Relaxed structures: Pm-3m CsBr(110) on P-4m2 InGaP2(001) [zincblende (100)]

6 cells of CsBr(110) on 10 of InGaP2(001), with [001] along [1-30]; the film is strained by +4.3% and −1.7% in the plane and −0.6% along its normal. The learned potential PET-MAD placed the film on the substrate, for up to three pairs of terminations. DFT then relaxed up to 6 Å on each side of the interface, with the rest of the substrate held and the rest of the film rigid, and the same atoms of each slab alone.

The interface (36 Br, 36 Cs, 40 Ga, 40 In and 80 P atoms), relaxed in r2SCAN+rVV10:
232
Lattice="-3.9847 11.954 0 -11.954 -3.9847 0 0 0 53.76" pbc="T T F"
Ga -9.961 -1.993 7.413
Ga -5.976 1.992 7.413
Ga -9.961 5.976 7.413
Ga -1.991 5.976 7.413
Ga -5.976 9.961 7.413
P -5.975 -0.193 7.499
P -9.963 0.193 7.499
P -1.993 0.193 7.499
P -9.96 3.791 7.499
P -1.991 3.791 7.499
P -13.947 4.178 7.499
P -5.978 4.178 7.499
P -13.944 7.776 7.499
P -5.975 7.776 7.499
P -9.963 8.162 7.499
In -11.955 -0.002 9.14
In -7.97 -0.002 9.138
In -3.985 -0.002 9.14
In -11.955 3.983 9.138
In -7.97 3.982 9.14
In -3.985 3.983 9.138
In -11.955 7.967 9.14
In -7.97 7.968 9.138
In -3.985 7.967 9.14
In -3.985 11.952 9.138
P -11.956 -1.996 10.698
P -7.967 -1.994 10.698
P -11.951 1.99 10.698
P -7.972 1.989 10.698
P -3.982 1.99 10.698
P -11.956 5.974 10.698
P -7.967 5.975 10.698
P -3.987 5.973 10.698
P -7.972 9.958 10.698
P -3.982 9.96 10.698
Ga -9.962 -1.992 11.995
Ga -5.977 -1.992 11.995
Ga -9.962 1.992 11.995
Ga -5.977 1.992 11.995
Ga -1.992 1.992 11.995
Ga -13.946 5.977 11.995
Ga -9.962 5.977 11.995
Ga -5.977 5.977 11.995
Ga -1.992 5.977 11.995
Ga -5.977 9.962 11.995
P -9.962 0 13.302
P -5.977 0 13.302
P -1.992 0 13.302
P -13.946 3.985 13.302
P -9.962 3.985 13.302
P -5.977 3.985 13.302
P -1.992 3.985 13.302
P -13.946 7.969 13.302
P -9.962 7.969 13.302
P -5.977 7.969 13.302
In -11.954 0 14.85
In -7.969 0 14.85
In -3.985 0 14.85
In 0 0 14.85
In -11.954 3.985 14.85
In -7.969 3.985 14.85
In -3.985 3.985 14.85
In -11.954 7.969 14.85
In -7.969 7.969 14.85
In -3.985 7.969 14.85
P -11.954 -1.992 16.398
P -7.969 -1.992 16.398
P -11.954 1.992 16.398
P -7.969 1.992 16.398
P -3.985 1.992 16.398
P -11.954 5.977 16.398
P -7.969 5.977 16.398
P -3.985 5.977 16.398
P -7.969 9.962 16.398
P -3.985 9.962 16.398
Ga -9.962 -1.992 17.705
Ga -5.977 -1.992 17.705
Ga -9.962 1.992 17.705
Ga -5.977 1.992 17.705
Ga -1.992 1.992 17.705
Ga -13.946 5.977 17.705
Ga -9.962 5.977 17.705
Ga -5.977 5.977 17.705
Ga -1.992 5.977 17.705
Ga -5.977 9.962 17.705
P -9.962 0 19.011
P -5.977 0 19.011
P -1.992 0 19.011
P -13.946 3.985 19.011
P -9.962 3.985 19.011
P -5.977 3.985 19.011
P -1.992 3.985 19.011
P -13.946 7.969 19.011
P -9.962 7.969 19.011
P -5.977 7.969 19.011
In -11.954 0 20.559
In -7.969 0 20.559
In -3.985 0 20.559
In 0 0 20.559
In -11.954 3.985 20.559
In -7.969 3.985 20.559
In -3.985 3.985 20.559
In -11.954 7.969 20.559
In -7.969 7.969 20.559
In -3.985 7.969 20.559
P -11.954 -1.992 22.107
P -7.969 -1.992 22.107
P -11.954 1.992 22.107
P -7.969 1.992 22.107
P -3.985 1.992 22.107
P -11.954 5.977 22.107
P -7.969 5.977 22.107
P -3.985 5.977 22.107
P -7.969 9.962 22.107
P -3.985 9.962 22.107
Ga -9.962 -1.992 23.414
Ga -5.977 -1.992 23.414
Ga -9.962 1.992 23.414
Ga -5.977 1.992 23.414
Ga -1.992 1.992 23.414
Ga -13.946 5.977 23.414
Ga -9.962 5.977 23.414
Ga -5.977 5.977 23.414
Ga -1.992 5.977 23.414
Ga -5.977 9.962 23.414
P -9.975 0.001 24.717
P -6.012 0.006 24.715
P -1.985 -0.008 24.704
P -13.918 3.984 24.724
P -9.919 3.984 24.727
P -6.02 3.985 24.727
P -2.02 3.985 24.724
P -13.952 7.977 24.704
P -9.925 7.963 24.714
P -5.962 7.968 24.717
In -3.993 0.003 26.227
In -11.944 7.963 26.226
In 0.001 0 26.267
In -11.969 0.052 26.27
In -8.009 0.06 26.299
In -11.896 3.939 26.28
In -4.043 4.03 26.28
In -7.928 7.908 26.298
In -3.968 7.915 26.271
In -7.969 3.983 26.371
Ga -9.96 9.96 27.765
P -11.825 -1.982 27.896
P -8.148 -1.995 27.894
P -12.17 1.997 27.909
P -4.239 1.973 27.871
Ga -2.063 1.979 27.903
Ga -13.873 5.99 27.908
P -11.697 5.995 27.871
P -3.77 5.971 27.911
P -7.787 9.962 27.894
P -4.112 9.95 27.895
P -7.845 1.989 27.988
P -8.095 5.979 27.987
Ga -10.028 1.795 28.552
Ga -5.912 6.172 28.554
Br -10.095 0.943 30.915
Br -5.854 7.031 30.914
Cs -6.221 0.176 31.017
Cs -9.738 7.803 31.017
Cs -1.998 5.981 31.149
Cs -7.982 3.99 31.285
Br -2.825 -0.889 31.445
Br -13.139 8.86 31.443
Cs -0.662 1.961 31.497
Br -4.296 3.195 31.458
Br -11.663 4.784 31.459
Cs -3.35 9.999 31.498
Br -5.987 -1.989 34.193
Br -7.343 1.974 34.215
Br -8.615 6.005 34.215
Cs -9.536 -1.006 34.279
Br -13.191 0.073 34.28
Cs -3.675 1.031 34.322
Cs -10.952 2.968 34.344
Cs -5.005 5.009 34.344
Cs -12.285 6.947 34.322
Br -2.766 7.904 34.28
Cs -6.421 8.982 34.283
Br -0.011 0.004 34.412
Br -8.975 -2.985 37.282
Br -2.998 -0.992 37.282
Cs -6.65 0.004 37.282
Br -10.303 1 37.282
Cs -0.673 1.996 37.282
Br -4.326 2.992 37.282
Cs -7.979 3.989 37.282
Br -11.631 4.985 37.282
Cs -2.002 5.981 37.282
Br -5.654 6.977 37.282
Cs -9.307 7.973 37.282
Cs -3.33 9.966 37.282
Br -5.986 -1.988 40.284
Cs -9.639 -0.992 40.284
Br -0.009 0.004 40.284
Cs -3.662 1 40.284
Br -7.314 1.996 40.284
Cs -10.967 2.992 40.284
Br -1.337 3.989 40.284
Cs -4.99 4.985 40.284
Br -8.643 5.981 40.284
Cs -12.295 6.977 40.284
Br -2.666 7.973 40.284
Cs -6.318 8.969 40.284
Br -8.981 -2.988 43.3
Cs -12.615 -1.98 43.295
Br -3.004 -0.996 43.3
Cs -6.638 0.012 43.295
Br -10.31 0.997 43.3
Cs -13.943 2.005 43.295
Br -4.333 2.989 43.3
Cs -7.966 3.997 43.295
Br -11.638 4.981 43.3
Cs -15.272 5.989 43.295
Br -5.661 6.974 43.3
Cs -9.295 7.982 43.295
Br -5.989 -1.992 46.295
Cs -9.639 -0.993 46.283
Br -0.012 0 46.295
Cs -3.662 0.999 46.283
Br -7.318 1.992 46.295
Cs -10.968 2.991 46.283
Br -1.341 3.985 46.295
Cs -4.991 4.984 46.283
Br -8.646 5.977 46.295
Cs -12.296 6.976 46.283
Br -2.669 7.969 46.295
Cs -6.319 8.968 46.283

The strained slab of Pm-3m CsBr(110) alone (36 Br and 36 Cs atoms), relaxed in r2SCAN+rVV10:
72
Lattice="-3.9847 11.954 0 -11.954 -3.9847 0 0 0 28.8" pbc="T T F"
Br -8.977 -2.982 6.888
Br -3 -0.989 6.891
Cs -6.644 0.003 6.9
Br -10.302 1.004 6.881
Cs -0.667 1.995 6.905
Br -4.325 2.99 6.877
Cs -7.974 3.986 6.892
Br -11.638 4.99 6.879
Cs -1.995 5.982 6.895
Br -5.66 6.978 6.881
Cs -9.318 7.972 6.896
Cs -3.338 9.97 6.901
Br -5.985 -1.986 9.882
Cs -9.63 -0.988 9.885
Br -0.004 0.008 9.881
Cs -3.653 1.006 9.889
Br -7.31 2.001 9.869
Cs -10.966 2.996 9.878
Br -1.335 3.992 9.874
Cs -4.983 4.983 9.882
Br -8.642 5.982 9.876
Cs -12.287 6.967 9.883
Br -2.664 7.974 9.873
Cs -6.315 8.969 9.885
Br -8.97 -2.985 12.911
Br -2.993 -0.993 12.911
Cs -6.646 0.003 12.911
Br -10.299 1 12.911
Cs -0.669 1.996 12.911
Br -4.322 2.992 12.911
Cs -7.974 3.988 12.911
Br -11.627 4.984 12.911
Cs -1.997 5.98 12.911
Br -5.65 6.976 12.911
Cs -9.302 7.973 12.911
Cs -3.325 9.965 12.911
Br -5.982 -1.989 15.913
Cs -9.634 -0.993 15.913
Br -0.005 0.003 15.913
Cs -3.657 1 15.913
Br -7.31 1.996 15.913
Cs -10.963 2.992 15.913
Br -1.333 3.988 15.913
Cs -4.986 4.984 15.913
Br -8.638 5.98 15.913
Cs -12.291 6.976 15.913
Br -2.661 7.973 15.913
Cs -6.314 8.969 15.913
Br -8.977 -2.989 18.929
Cs -12.611 -1.981 18.924
Br -3 -0.996 18.929
Cs -6.634 0.012 18.924
Br -10.305 0.996 18.929
Cs -13.939 2.004 18.924
Br -4.328 2.989 18.929
Cs -7.962 3.996 18.924
Br -11.634 4.981 18.929
Cs -15.267 5.989 18.924
Br -5.657 6.973 18.929
Cs -9.29 7.981 18.924
Br -5.985 -1.993 21.923
Cs -9.635 -0.994 21.912
Br -0.008 -0.001 21.923
Cs -3.658 0.998 21.912
Br -7.313 1.992 21.923
Cs -10.963 2.991 21.912
Br -1.336 3.984 21.923
Cs -4.986 4.983 21.912
Br -8.642 5.976 21.923
Cs -12.291 6.975 21.912
Br -2.664 7.969 21.923
Cs -6.314 8.968 21.912

The interface (36 Br, 36 Cs, 40 Ga, 40 In and 80 P atoms), relaxed in r2SCAN+rVV10:
232
Lattice="-3.9847 11.954 0 -11.954 -3.9847 0 0 0 51.84" pbc="T T F"
In -7.975 0.008 6.548
In -0.005 0.008 6.548
In -11.959 3.993 6.548
In -3.99 3.993 6.548
In -7.974 7.977 6.548
P -7.972 -2.349 6.885
P -11.957 -1.621 6.884
P -11.957 1.636 6.885
P -3.988 1.636 6.885
P -7.972 2.363 6.884
P -7.972 5.621 6.885
P -11.957 6.348 6.884
P -3.988 6.348 6.884
P -3.988 9.605 6.885
P -7.972 10.333 6.884
Ga -9.966 -1.991 8.276
Ga -5.983 -1.991 8.275
Ga -9.967 1.993 8.275
Ga -5.981 1.993 8.276
Ga -1.998 1.993 8.275
Ga -13.952 5.978 8.275
Ga -9.966 5.978 8.276
Ga -5.983 5.978 8.275
Ga -1.997 5.978 8.276
Ga -5.981 9.963 8.276
P -9.947 0 9.608
P -5.991 0 9.608
P -1.978 0 9.608
P -13.932 3.985 9.608
P -9.975 3.985 9.608
P -5.963 3.985 9.608
P -2.006 3.985 9.608
P -13.96 7.969 9.608
P -9.947 7.97 9.608
P -5.991 7.969 9.608
In -11.954 0 11.155
In -7.969 0 11.155
In -3.985 0 11.155
In 0 0 11.155
In -11.954 3.985 11.155
In -7.969 3.985 11.155
In -3.985 3.985 11.155
In -11.954 7.969 11.155
In -7.969 7.969 11.155
In -3.985 7.969 11.155
P -11.954 -1.992 12.703
P -7.969 -1.992 12.703
P -11.954 1.992 12.703
P -7.969 1.992 12.703
P -3.985 1.992 12.703
P -11.954 5.977 12.703
P -7.969 5.977 12.703
P -3.985 5.977 12.703
P -7.969 9.962 12.703
P -3.985 9.962 12.703
Ga -9.962 -1.992 14.01
Ga -5.977 -1.992 14.01
Ga -9.962 1.992 14.01
Ga -5.977 1.992 14.01
Ga -1.992 1.992 14.01
Ga -13.946 5.977 14.01
Ga -9.962 5.977 14.01
Ga -5.977 5.977 14.01
Ga -1.992 5.977 14.01
Ga -5.977 9.962 14.01
P -9.962 0 15.316
P -5.977 0 15.316
P -1.992 0 15.316
P -13.946 3.985 15.316
P -9.962 3.985 15.316
P -5.977 3.985 15.316
P -1.992 3.985 15.316
P -13.946 7.969 15.316
P -9.962 7.969 15.316
P -5.977 7.969 15.316
In -11.954 0 16.864
In -7.969 0 16.864
In -3.985 0 16.864
In 0 0 16.864
In -11.954 3.985 16.864
In -7.969 3.985 16.864
In -3.985 3.985 16.864
In -11.954 7.969 16.864
In -7.969 7.969 16.864
In -3.985 7.969 16.864
P -11.954 -1.992 18.412
P -7.969 -1.992 18.412
P -11.954 1.992 18.412
P -7.969 1.992 18.412
P -3.985 1.992 18.412
P -11.954 5.977 18.412
P -7.969 5.977 18.412
P -3.985 5.977 18.412
P -7.969 9.962 18.412
P -3.985 9.962 18.412
Ga -9.962 -1.992 19.719
Ga -5.977 -1.992 19.719
Ga -9.962 1.992 19.719
Ga -5.977 1.992 19.719
Ga -1.992 1.992 19.719
Ga -13.946 5.977 19.719
Ga -9.962 5.977 19.719
Ga -5.977 5.977 19.719
Ga -1.992 5.977 19.719
Ga -5.977 9.962 19.719
P -9.962 0 21.025
P -5.977 0 21.025
P -1.992 0 21.025
P -13.946 3.985 21.025
P -9.962 3.985 21.025
P -5.977 3.985 21.025
P -1.992 3.985 21.025
P -13.946 7.969 21.025
P -9.962 7.969 21.025
P -5.977 7.969 21.025
In -11.954 0 22.573
In -7.969 0 22.573
In -3.985 0 22.573
In 0 0 22.573
In -11.954 3.985 22.573
In -7.969 3.985 22.573
In -3.985 3.985 22.573
In -11.954 7.969 22.573
In -7.969 7.969 22.573
In -3.985 7.969 22.573
P -11.953 -1.979 24.097
P -11.967 1.978 24.131
P -7.959 2.007 24.134
P -3.998 1.99 24.127
P -7.974 5.964 24.1
P -3.974 5.978 24.129
P -3.994 9.94 24.097
P -7.963 9.984 24.102
P -7.928 -2.002 24.16
P -11.995 5.987 24.157
Ga -9.981 -1.959 25.42
Ga -9.966 1.995 25.443
Ga -1.99 1.963 25.412
Ga -9.948 5.948 25.425
Ga -5.984 6.002 25.415
Ga -5.976 9.957 25.403
Ga -5.887 -1.894 25.5
Ga -5.98 2.039 25.487
Ga -14.037 5.883 25.49
Ga -1.988 5.935 25.487
P -1.589 -0.036 26.744
P -6.373 8 26.749
P -9.591 0.011 26.801
P -10.343 3.977 26.806
P -14.324 7.959 26.828
In -11.956 7.994 26.77
P -9.587 7.98 26.838
P -6.229 0.082 26.912
P -13.693 3.918 26.904
P -2.28 3.904 26.854
P -5.691 4.063 26.866
In -11.89 -0.358 27.424
In -8.04 4.316 27.423
In -3.871 0.19 27.474
In -4.09 7.735 27.479
Br -11.463 -1.46 30.028
Cs -7.977 8.983 30.013
Cs -3.915 10.831 29.971
Cs -9.95 1.894 30.136
Br -8.479 5.318 30.083
Br -3.165 0.654 30.229
Br -4.772 7.187 30.2
Cs -5.9 2.745 30.282
Cs -2.169 4.91 30.344
Cs -11.824 7.699 30.418
Br -7.063 -0.718 30.531
Br -12.795 4.292 30.563
Cs -1.078 1.561 33.225
Br -4.007 3.836 33.22
Cs -6.859 6.17 33.224
Br -14.011 7.335 33.223
Br -5.961 9.85 33.18
Cs -9.073 -1.075 33.286
Cs -5.003 0.023 33.299
Br -11.958 1.189 33.277
Br -7.954 2.508 33.258
Cs -10.823 4.763 33.334
Cs -2.953 7.692 33.294
Br -9.847 8.326 33.272
Br -10.946 -1.796 36.251
Br -6.961 -0.468 36.251
Br -2.977 0.86 36.251
Cs -9.95 1.857 36.251
Cs -5.965 3.185 36.251
Br -12.938 4.181 36.251
Cs -1.98 4.513 36.251
Br -8.953 5.509 36.251
Br -4.969 6.837 36.251
Cs -11.942 7.834 36.251
Cs -7.957 9.162 36.251
Cs -3.973 10.49 36.251
Cs -8.953 -1.132 39.252
Cs -4.969 0.196 39.252
Br -11.942 1.192 39.252
Cs -0.984 1.525 39.252
Br -7.957 2.521 39.252
Br -3.973 3.849 39.252
Cs -10.946 4.845 39.252
Cs -6.961 6.173 39.252
Br -13.934 7.169 39.252
Cs -2.977 7.502 39.252
Br -9.95 8.498 39.252
Br -5.965 9.826 39.252
Br -10.942 -1.803 42.269
Br -6.958 -0.475 42.269
Br -2.973 0.854 42.269
Cs -9.958 1.869 42.264
Cs -5.973 3.197 42.264
Br -12.935 4.174 42.269
Cs -1.989 4.525 42.264
Br -8.95 5.502 42.269
Br -4.965 6.831 42.269
Cs -11.95 7.846 42.264
Cs -7.966 9.174 42.264
Cs -3.981 10.502 42.264
Cs -8.952 -1.133 45.252
Cs -4.968 0.196 45.252
Br -11.938 1.189 45.263
Cs -0.983 1.524 45.252
Br -7.953 2.517 45.263
Br -3.969 3.846 45.263
Cs -10.945 4.844 45.252
Cs -6.96 6.173 45.252
Br -13.93 7.166 45.263
Cs -2.975 7.501 45.252
Br -9.946 8.494 45.263
Br -5.961 9.823 45.263
